Relaxed structures from a DFT study of randomly placed Si atoms on Ti sites in TiN (Fm-3m); 2.9 per 100 lattice sites, or 6% of the Ti sites

They can include metastable forms, forms that only their symmetry keeps from distorting, and reference structures, such as a clean host or a free molecule. Many lattices were held, and may come from another functional. Learned potentials proposed many of the starting structures, and made any amorphous part.

A periodic cell (104 N, 6 Si and 98 Ti atoms), relaxed in PBEsol with the lattice free:
208
Lattice="6.2944 -8.3915 6.2993 -10.5 -6.3001 0.0006 4.1974 -6.2946 -10.5012" pbc="T T T"
N -4.206 -14.533 -8.403
N -6.138 -12.579 -8.397
Si -4.201 -12.602 -8.403
N -2.27 -12.6 -8.394
Ti -0.006 -12.596 -8.392
N -4.213 -10.661 -8.402
Ti -2.105 -10.469 -8.417
N 0 -10.506 -8.387
Ti 2.109 -10.483 -8.395
N -2.106 -8.389 -8.393
Ti -0.007 -8.419 -8.413
N 2.095 -8.384 -8.389
Ti 4.182 -8.404 -8.395
Ti 2.124 -6.278 -8.418
N -4.203 -12.603 -6.467
N -0.135 -16.907 -6.3
Si -2.081 -16.818 -6.296
N -2.081 -14.878 -6.296
Ti -4.219 -14.706 -6.267
Ti 0.009 -14.667 -6.305
N 2.086 -14.689 -6.301
Ti -2.078 -12.591 -6.278
N -0.001 -12.596 -6.309
Ti 2.084 -12.585 -6.288
N 4.2 -12.582 -6.303
Ti 6.272 -12.602 -6.304
N -6.295 -10.507 -6.314
Ti -4.201 -10.477 -6.29
N -2.098 -10.509 -6.307
Ti -0.005 -10.52 -6.289
N 2.102 -10.484 -6.302
Ti 4.186 -10.472 -6.297
N 6.487 -10.503 -6.307
N -4.201 -8.388 -6.312
Ti -2.109 -8.418 -6.293
Ti 2.126 -8.405 -6.304
N 4.199 -8.388 -6.304
N 0.007 -8.236 -6.299
Si -0.003 -6.29 -6.306
N 1.939 -6.302 -6.303
Ti 4.187 -6.3 -6.289
Ti 2.121 -4.187 -6.312
N -0.014 -18.884 -4.357
N -2.1 -16.799 -4.361
N -0.002 -6.295 -4.359
Ti 2.105 -18.86 -4.199
Ti 0.018 -16.797 -4.165
N 2.09 -16.781 -4.203
Ti 4.172 -16.784 -4.187
N 6.282 -16.782 -4.197
N -4.199 -14.692 -4.187
Ti -2.127 -14.675 -4.202
Ti 2.113 -14.694 -4.2
N 4.203 -14.687 -4.201
Ti 6.3 -14.691 -4.202
N 8.381 -14.686 -4.205
Ti 10.454 -14.688 -4.187
Ti -4.216 -12.599 -4.203
N -2.118 -12.593 -4.202
Ti -0.014 -12.574 -4.228
N 2.101 -12.594 -4.189
Ti 4.207 -12.592 -4.189
N 6.293 -12.593 -4.211
Ti 8.377 -12.614 -4.151
Ti -6.307 -10.496 -4.217
N -4.202 -10.504 -4.199
Ti -2.098 -10.505 -4.208
N 0.002 -10.496 -4.199
Ti 2.107 -10.51 -4.217
N 4.201 -10.492 -4.207
Ti 6.283 -10.49 -4.185
N -6.292 -8.394 -4.205
Ti -4.188 -8.404 -4.216
N -2.106 -8.407 -4.197
Ti -0.025 -8.418 -4.201
Ti 4.23 -8.389 -4.223
N -4.208 -6.3 -4.205
Ti -2.119 -6.303 -4.186
Ti 2.13 -6.273 -4.213
N 4.208 -6.29 -4.201
Ti 0 -4.175 -4.186
N 2.098 -4.196 -4.196
N -0.01 -14.685 -4.04
N 2.107 -8.394 -4.036
Ti -0.017 -18.862 -2.106
Ti -2.11 -16.82 -2.098
Ti 2.093 -16.812 -2.115
N -0.01 -16.624 -2.095
Ti -4.194 -14.701 -2.107
N -1.959 -14.703 -2.099
Si -0.007 -14.677 -2.094
N 1.925 -14.69 -2.098
Ti 4.162 -14.69 -2.116
N -0.002 -12.754 -2.102
N -4.204 -12.607 -2.101
Ti -2.12 -12.583 -2.11
Ti 2.107 -12.572 -2.094
N 4.197 -12.599 -2.099
Ti 6.306 -12.561 -2.127
N 8.399 -12.589 -2.091
N -6.306 -10.492 -2.097
Ti -4.192 -10.509 -2.09
N -2.096 -10.487 -2.1
Ti -0.012 -10.499 -2.109
Ti 4.21 -10.518 -2.11
N 6.303 -10.481 -2.092
N 2.096 -10.334 -2.099
N -8.411 -8.394 -2.1
Ti -6.32 -8.385 -2.099
N -4.193 -8.399 -2.099
Ti -2.093 -8.392 -2.106
N 0.165 -8.394 -2.105
Si 2.11 -8.391 -2.1
N 4.056 -8.397 -2.103
N 2.09 -6.455 -2.103
N -6.306 -6.294 -2.11
Ti -4.204 -6.294 -2.107
N -2.101 -6.299 -2.102
Ti -0.018 -6.281 -2.1
Ti 4.215 -6.284 -2.104
Ti -2.092 -4.207 -2.101
N -0.001 -4.194 -2.099
Ti 2.092 -4.173 -2.089
Ti -0.003 -2.116 -2.109
N 6.292 -14.686 -1.937
N 0 -14.688 -0.164
N 2.102 -8.393 -0.168
N -2.112 -16.793 -0.007
Ti -0.01 -16.813 0
N -4.205 -14.697 -0.017
Ti -2.135 -14.69 0.017
Ti 2.117 -14.688 0.007
N 4.352 -14.692 -0.002
N 6.293 -12.755 -0.002
Ti -4.205 -12.603 0.001
N -2.11 -12.591 -0.005
Ti -0.002 -12.572 0.028
N 2.09 -12.602 -0.011
Ti 4.168 -12.58 -0.004
Ti -6.301 -10.497 0.001
N -4.207 -10.506 -0.011
Ti -2.114 -10.5 0.01
N -0.006 -10.492 -0.013
Ti 2.107 -10.523 0.016
N 4.206 -10.493 -0.003
Ti 6.295 -10.468 0.004
Ti -8.395 -8.42 -0.018
N -6.299 -8.406 0.001
Ti -4.201 -8.402 0.017
N -2.105 -8.402 -0.007
Ti -0.02 -8.401 0.008
Ti 4.223 -8.385 0.024
Ti -6.287 -6.306 -0.016
N -4.203 -6.292 0.004
Ti -2.113 -6.299 -0.015
N -0.007 -6.292 -0.014
Ti 2.105 -6.267 0.027
N 4.204 -6.287 -0.015
N -6.305 -4.2 -0.011
Ti -4.223 -4.187 0.013
N -2.109 -4.19 0.004
Ti 0.004 -4.186 0.004
N 2.105 -4.192 -0.004
Ti -2.1 -2.077 0.009
N 0 -2.091 -0.004
N -8.403 -6.301 0.158
Ti -2.1 -16.799 2.105
Ti -4.208 -14.711 2.072
N -2.103 -14.695 2.107
Ti -0.003 -14.689 2.115
Ti -2.09 -12.59 2.081
N -0.009 -12.594 2.113
Ti 2.085 -12.587 2.078
N 4.189 -12.581 2.099
Ti -4.192 -10.467 2.053
N -2.105 -10.493 2.112
Ti -0.012 -10.497 2.082
N 2.086 -10.479 2.103
Ti 4.184 -10.476 2.097
N 6.29 -10.491 2.098
Ti -6.276 -8.402 2.088
N -4.198 -8.384 2.12
Ti -2.108 -8.396 2.092
N -0.002 -8.39 2.103
Ti 2.095 -8.383 2.103
N 4.189 -8.393 2.115
N -2.106 -6.294 2.099
Ti 0.018 -6.287 2.09
N 2.092 -6.292 2.107
Ti 4.163 -6.315 2.051
N 0.006 -4.194 2.108
Ti 2.087 -4.215 2.075
N -4.213 -12.589 2.257
N -6.305 -10.5 2.264
Ti -2.101 -14.695 4.187
N -4.218 -14.507 4.2
Si -4.233 -12.576 4.189
N -2.303 -12.587 4.199
Ti -0.016 -12.598 4.201
N 2.078 -12.587 4.198
Ti -2.09 -10.483 4.216
N -0.02 -10.498 4.198
Ti 2.088 -10.48 4.205
N 4.191 -10.483 4.205
Ti -0.015 -8.396 4.211
N 2.091 -8.385 4.199
Ti 4.181 -8.412 4.21
N 4.329 -6.166 4.2

A periodic cell (104 N, 6 Si and 98 Ti atoms), relaxed in PBEsol with the lattice free:
208
Lattice="-10.4933 0.0026 -6.2897 -4.2032 8.3948 8.3925 4.2049 8.4055 -8.4022" pbc="T T T"
N -6.293 8.401 -12.6
Ti -4.191 8.43 -12.55
N -6.289 6.308 -10.491
Ti -4.193 6.285 -10.492
Ti -6.29 8.41 -10.513
N -4.197 8.393 -10.482
Ti -2.11 8.412 -10.523
N -6.297 10.516 -10.5
Ti -4.199 10.495 -10.497
N -8.394 8.416 -10.302
N 0.008 8.403 -10.334
Ti -8.394 4.231 -8.376
N -6.3 4.203 -8.405
Ti -6.267 6.288 -8.399
N -4.19 6.314 -8.404
Ti -2.12 6.284 -8.407
N -8.389 6.49 -8.377
Si -8.385 8.424 -8.364
N -6.432 8.407 -8.391
Ti -4.192 8.408 -8.408
N -1.95 8.4 -8.402
Si 0.005 8.397 -8.403
N 1.937 8.402 -8.388
Ti 4.162 8.418 -8.408
Ti -6.243 10.521 -8.423
N -4.191 10.495 -8.396
Ti -2.124 10.518 -8.402
Ti -8.378 12.624 -8.401
N -6.299 12.608 -8.405
N -8.385 10.372 -8.276
N 0.002 8.399 -6.459
N -8.39 8.537 -6.428
N -10.484 2.102 -6.284
Ti -8.4 2.119 -6.305
N -6.305 2.105 -6.299
N -8.397 4.194 -6.301
Ti -6.293 4.204 -6.3
N -4.189 4.202 -6.301
Ti -2.085 4.206 -6.291
N -10.486 6.299 -6.29
Ti -8.389 6.253 -6.282
N -6.298 6.298 -6.297
Ti -4.203 6.309 -6.294
N -2.091 6.302 -6.304
Ti 0.022 6.287 -6.275
N 2.105 6.318 -6.303
Ti -6.242 8.378 -6.274
N -4.189 8.407 -6.315
Ti -2.116 8.404 -6.276
Ti 2.108 8.409 -6.271
N -10.343 10.502 -6.313
Si -8.381 10.482 -6.333
N -6.439 10.494 -6.308
Ti -4.178 10.505 -6.296
N -2.099 10.5 -6.298
Ti 0.005 10.502 -6.291
N 2.099 10.499 -6.297
N -8.399 12.393 -6.324
Ti -6.273 12.596 -6.314
N -4.199 12.602 -6.292
Ti -2.121 12.596 -6.325
N -10.294 14.69 -6.295
N -6.496 14.694 -6.297
Si -8.392 14.863 -6.285
N -8.387 10.481 -4.389
N -8.392 14.692 -4.4
Ti -10.504 2.093 -4.186
N -8.398 2.101 -4.211
Ti -6.296 2.092 -4.206
N -4.184 2.094 -4.199
N -10.497 4.206 -4.185
Ti -8.393 4.199 -4.214
N -6.294 4.201 -4.191
Ti -4.194 4.193 -4.184
N -2.095 4.194 -4.192
Ti -0.01 4.244 -4.208
Ti -10.5 6.317 -4.186
N -8.399 6.297 -4.197
Ti -6.299 6.307 -4.201
N -4.191 6.3 -4.195
Ti -2.079 6.304 -4.206
N 0.011 6.323 -4.196
Ti 2.105 6.304 -4.215
N -10.489 8.404 -4.195
Ti -8.395 8.382 -4.172
N -6.296 8.397 -4.197
Ti -4.189 8.408 -4.221
N -2.083 8.4 -4.19
Ti 0.006 8.393 -4.223
Ti -10.484 10.495 -4.217
Ti -6.284 10.491 -4.19
N -4.194 10.509 -4.205
Ti -2.106 10.482 -4.195
Ti 2.114 10.505 -4.233
N 0.005 10.663 -4.198
N -10.488 12.599 -4.21
Ti -8.387 12.584 -4.188
N -6.287 12.599 -4.207
Ti -4.218 12.608 -4.198
N -1.935 12.604 -4.2
Si -0.011 12.613 -4.203
N 1.936 12.616 -4.191
Ti -10.519 14.697 -4.176
Ti -6.27 14.705 -4.173
N -4.19 14.699 -4.216
N 0.008 12.604 -2.264
N -6.298 2.099 -2.102
Ti -4.195 2.122 -2.108
N -2.099 2.102 -2.093
Ti -0.011 2.096 -2.086
Ti -10.505 4.206 -2.086
N -8.41 4.204 -2.099
Ti -6.291 4.189 -2.08
N -4.195 4.199 -2.081
Ti -2.09 4.202 -2.095
N 0.008 4.204 -2.102
Ti -12.591 6.331 -2.084
N -10.512 6.291 -2.101
Ti -8.42 6.322 -2.094
N -6.297 6.294 -2.1
Ti -4.186 6.285 -2.088
N -2.094 6.306 -2.096
Ti -0.01 6.297 -2.107
Ti -10.485 8.379 -2.1
N -8.394 8.416 -2.11
Ti -6.302 8.398 -2.113
N -4.188 8.398 -2.102
Ti -2.099 8.406 -2.101
N 0.167 8.409 -2.114
N -10.655 10.503 -2.103
Ti -8.392 10.503 -2.106
N -6.302 10.499 -2.102
Ti -4.184 10.512 -2.104
N -2.103 10.499 -2.092
Ti -0.044 10.499 -2.108
N -12.592 12.441 -2.097
Ti -10.471 12.618 -2.118
N -8.393 12.588 -2.113
Ti -6.305 12.599 -2.108
N -4.197 12.604 -2.1
Ti -2.097 12.596 -2.074
N -6.298 14.702 -2.101
Ti -4.198 14.679 -2.136
N -2.1 14.702 -2.091
Ti -0.012 14.729 -2.114
N -12.596 10.512 -0.154
N -4.206 1.944 0.005
Ti -2.074 2.1 0.011
Ti -8.405 4.181 0.011
N -6.294 4.2 0.001
Ti -4.198 4.194 0
N -2.111 4.203 0.005
Ti -0.015 4.192 0.005
Ti -10.488 6.296 -0.023
N -8.399 6.293 0.011
Ti -6.299 6.294 -0.001
N -4.201 6.282 0.004
Ti -2.098 6.317 0.014
Ti -12.612 8.386 -0.02
N -10.503 8.403 -0.002
Ti -8.404 8.398 -0.015
N -6.293 8.4 -0.004
Ti -4.179 8.389 0.016
N -2.101 8.414 -0.011
Ti -0.046 8.392 0.009
Ti -10.487 10.506 0.012
N -8.395 10.501 -0.016
Ti -6.296 10.505 -0.005
N -4.186 10.506 -0.002
Ti -2.095 10.507 -0.009
Ti -8.402 12.609 -0.027
N -6.285 12.597 -0.004
Ti -4.167 12.599 -0.004
N -2.088 12.59 -0.003
Ti -0.023 12.597 0.005
Ti -2.075 14.677 0.003
N -4.186 14.86 -0.004
N -12.598 6.283 0.204
Ti -2.096 4.19 2.102
Ti -8.391 6.295 2.107
N -6.311 6.298 2.102
Ti -4.199 6.322 2.088
N -2.105 6.297 2.119
N -12.611 8.29 2.105
Ti -10.462 8.417 2.1
N -8.394 8.391 2.099
Ti -6.31 8.403 2.105
N -4.204 8.403 2.113
Ti -2.094 8.387 2.074
Ti -8.407 10.489 2.096
N -6.297 10.501 2.099
Ti -4.208 10.496 2.084
N -4.197 12.596 2.09
Ti -2.097 12.627 2.07
N -2.099 10.503 2.244
N -4.209 4.204 2.258
N -4.196 6.139 4.199
Ti -6.305 6.334 4.214
N -10.495 8.392 4.193
Ti -8.393 8.389 4.192
N -6.304 8.408 4.197
Ti -4.217 8.375 4.215
N -2.103 8.575 4.185
Ti -6.298 10.483 4.2
N -4.039 10.497 4.195
Si -2.103 10.508 4.186
Ti -6.274 8.398 6.278
N -4.202 8.403 6.299

A periodic cell (104 N, 6 Si and 98 Ti atoms), relaxed in PBEsol with the lattice free:
208
Lattice="-0.0007 -8.4114 8.405 -4.2088 8.4015 8.3955 -12.5875 -2.0913 -2.0886" pbc="T T T"
N -12.594 -2.09 0.007
Ti -10.481 -2.082 0.017
N -8.396 -2.08 0.015
N -10.486 0.011 0.017
Ti -8.421 -0.027 0.019
N -6.303 0.013 0.164
Ti -12.555 -6.28 2.123
N -12.593 -4.201 2.115
Ti -10.502 -4.195 2.123
N -8.19 -4.196 2.126
Ti -12.589 -2.107 2.111
N -10.493 -2.084 2.115
Ti -8.412 -2.092 2.125
Ti -4.17 -2.106 2.098
N -2.098 -2.11 2.103
N -6.295 -1.952 2.106
N -12.592 0.008 2.107
Ti -10.498 0.02 2.109
N -8.229 0.024 2.102
Si -6.287 -0.004 2.111
N -4.364 0.002 2.096
Ti -2.101 -0.022 2.096
N -6.31 1.959 2.1
N -14.686 2.106 2.112
N -10.479 2.101 2.115
Ti -8.415 2.11 2.135
N -2.098 2.085 2.091
N -6.295 -4.207 4.02
N -6.294 0.007 4.036
Ti -12.558 -8.401 4.239
N -12.595 -6.299 4.222
Ti -10.511 -6.294 4.205
Ti -6.27 -6.324 4.241
N -2.1 -4.361 4.19
Ti -12.559 -4.201 4.223
N -10.478 -4.197 4.207
Ti -8.404 -4.174 4.217
Ti -4.206 -4.193 4.228
N -12.592 -2.094 4.216
Ti -10.485 -2.104 4.216
N -8.39 -2.091 4.215
Ti -6.283 -2.111 4.227
N -4.188 -2.107 4.194
Ti -2.108 -2.095 4.192
N -14.685 0.001 4.206
Ti -12.591 0.013 4.211
N -10.501 0.003 4.207
Ti -8.418 0.006 4.215
Ti -4.167 -0.013 4.213
N -2.091 -0.006 4.189
Ti -14.697 2.103 4.206
N -12.599 2.113 4.219
Ti -10.499 2.109 4.197
N -8.395 2.103 4.203
Ti -6.285 2.136 4.2
N -4.195 2.1 4.201
Ti -2.113 2.1 4.192
N -14.694 4.212 4.21
Ti -12.591 4.212 4.212
N -10.494 4.217 4.214
Ti -8.401 4.188 4.231
N -8.386 -6.278 4.416
N -2.105 -6.309 6.142
Ti -12.588 -10.493 6.313
N -12.609 -8.393 6.315
Ti -10.516 -8.409 6.321
N -8.382 -8.208 6.349
Ti -12.585 -6.296 6.309
N -10.327 -6.291 6.327
N -6.459 -6.294 6.322
Ti -4.223 -6.315 6.304
N -12.603 -4.203 6.32
Ti -10.532 -4.177 6.286
Ti -6.251 -4.184 6.282
N -4.192 -4.214 6.31
Ti -2.115 -4.191 6.301
Ti -12.575 -2.109 6.32
N -10.479 -2.095 6.309
Ti -8.395 -2.08 6.267
N -6.314 -2.1 6.297
Ti -4.222 -2.12 6.292
N -2.095 -2.103 6.291
Ti -14.708 0.011 6.318
N -12.599 0.008 6.315
Ti -10.486 0.001 6.311
N -8.389 -0.014 6.303
Ti -6.296 -0.01 6.319
N -4.207 -0.006 6.3
Ti -2.113 -0.009 6.282
N -14.702 2.11 6.309
Ti -12.6 2.114 6.327
N -10.506 2.112 6.306
Ti -8.406 2.094 6.304
N -6.298 2.09 6.301
Ti -4.191 2.104 6.306
Ti -14.688 4.217 6.327
N -12.59 4.22 6.315
Ti -10.502 4.214 6.284
N -8.411 4.206 6.292
Ti -6.31 4.197 6.296
N -4.203 4.206 6.296
Ti -12.592 6.305 6.309
N -10.503 6.311 6.308
Ti -8.414 6.317 6.315
Si -8.403 -6.272 6.351
N -8.389 -4.306 6.452
N -8.4 -6.147 8.305
Ti -12.569 -8.389 8.405
Ti -4.189 -8.401 8.376
N -2.101 -8.406 8.407
N -12.603 -6.294 8.404
Ti -10.537 -6.313 8.448
Ti -6.236 -6.296 8.402
N -4.182 -6.305 8.396
Ti -2.115 -6.307 8.414
N -14.689 -4.197 8.409
Ti -12.585 -4.206 8.415
N -10.34 -4.196 8.414
Si -8.401 -4.2 8.403
N -6.456 -4.209 8.399
Ti -4.204 -4.212 8.391
N -2.099 -4.214 8.397
Ti -14.679 -2.094 8.417
N -12.602 -2.108 8.415
Ti -10.549 -2.074 8.391
Ti -6.249 -2.1 8.373
N -4.191 -2.112 8.398
Ti -2.108 -2.114 8.398
N -14.702 0.006 8.419
Ti -12.601 -0.005 8.419
N -10.499 -0.006 8.417
Ti -8.397 0.03 8.388
N -6.308 -0.01 8.39
Ti -4.214 -0.009 8.393
N -2.104 -0.002 8.396
Ti -14.704 2.106 8.42
N -12.606 2.113 8.422
Ti -10.496 2.059 8.402
N -8.396 2.088 8.397
Ti -6.303 2.084 8.395
N -4.213 2.098 8.396
N -14.709 4.209 8.425
Ti -12.627 4.235 8.399
Ti -8.383 4.181 8.378
N -6.304 4.19 8.402
Ti -4.22 4.196 8.409
Ti -10.508 6.319 8.377
N -8.408 6.295 8.389
Ti -6.316 6.302 8.4
N -4.212 6.3 8.39
N -8.4 -2.253 8.511
N -10.506 4.207 8.604
N -8.391 -4.106 10.357
Ti -12.56 -6.29 10.503
Ti -4.206 -6.277 10.494
Ti -14.706 -4.195 10.507
N -12.603 -4.187 10.514
Ti -10.53 -4.244 10.53
Ti -6.254 -4.231 10.522
N -4.196 -4.197 10.485
Ti -2.109 -4.215 10.502
N -14.69 -2.092 10.516
Ti -12.61 -2.083 10.517
N -10.332 -2.108 10.505
Si -8.404 -2.141 10.471
N -6.468 -2.124 10.491
Ti -4.209 -2.114 10.507
N -8.404 -0.197 10.482
Ti -14.677 0.012 10.516
N -12.599 0.004 10.519
Ti -10.503 0.012 10.513
Ti -6.296 -0.006 10.473
N -4.199 -0.019 10.495
N -14.69 2.104 10.513
Ti -12.625 2.076 10.502
Ti -8.406 2.054 10.488
Ti -4.207 2.08 10.476
N -10.506 2.212 10.522
Si -10.499 4.064 10.5
N -8.604 4.189 10.494
Ti -6.308 4.213 10.486
N -4.219 4.191 10.502
Ti -4.223 6.296 10.491
N -6.314 2.094 10.652
N -8.393 -2.127 12.41
N -6.312 -4.2 12.599
Ti -4.218 -4.204 12.581
Ti -14.694 -2.091 12.614
N -12.6 -2.099 12.617
Ti -10.509 -2.079 12.637
Ti -6.277 -2.136 12.596
N -4.205 -2.109 12.6
N -14.691 0.008 12.611
Ti -12.597 0.002 12.614
N -10.507 0.006 12.608
Ti -8.424 -0.012 12.613
Ti -4.188 -0.024 12.596
N -6.3 0.142 12.591
N -8.232 2.087 12.595
Si -6.301 2.092 12.603
N -4.375 2.097 12.602
N -14.694 -2.098 14.713
N -6.316 -2.109 14.692
Ti -4.215 -2.104 14.688
Ti -10.478 -0.01 14.69
N -8.404 -0.006 14.696
Ti -6.322 -0.022 14.714
N -4.208 -0.009 14.699
